Relaxed surfaces of YAu2 (I4/mmm)

Miller indices refer to the conventional cell with roughly a = 3.7 Å, c = 9.0 Å. A slab's termination, or an adsorbate's site, needn't be the most stable one. Unless it was free, the lattice is the bulk crystal's, which may come from another functional.

A (001) slab with O added as an adsorbate (Au16OY8), relaxed in r2SCAN with the first 12 atoms held:
25
Lattice="7.4543 0 0 0 7.4543 0 0 0 22.7877" pbc="T T F"
Au 0 0 6.413
Au 3.727 0 6.413
Au 0 3.727 6.413
Au 3.727 3.727 6.413
Y 1.864 1.864 7.829
Y 5.591 1.864 7.829
Y 1.864 5.591 7.829
Y 5.591 5.591 7.829
Au 0 0 9.417
Au 3.727 0 9.417
Au 0 3.727 9.417
Au 3.727 3.727 9.417
Au 1.793 1.864 10.908
Au 5.661 1.864 10.908
Au 1.743 5.591 10.879
Au 5.711 5.591 10.879
Y 3.727 3.758 12.296
Y 3.727 7.423 12.296
Y 0 0.107 12.735
Y 0 3.62 12.735
O 0 1.864 13.923
Au 2.054 5.591 13.896
Au 5.401 5.591 13.896
Au 2.381 1.864 14.042
Au 5.073 1.864 14.042
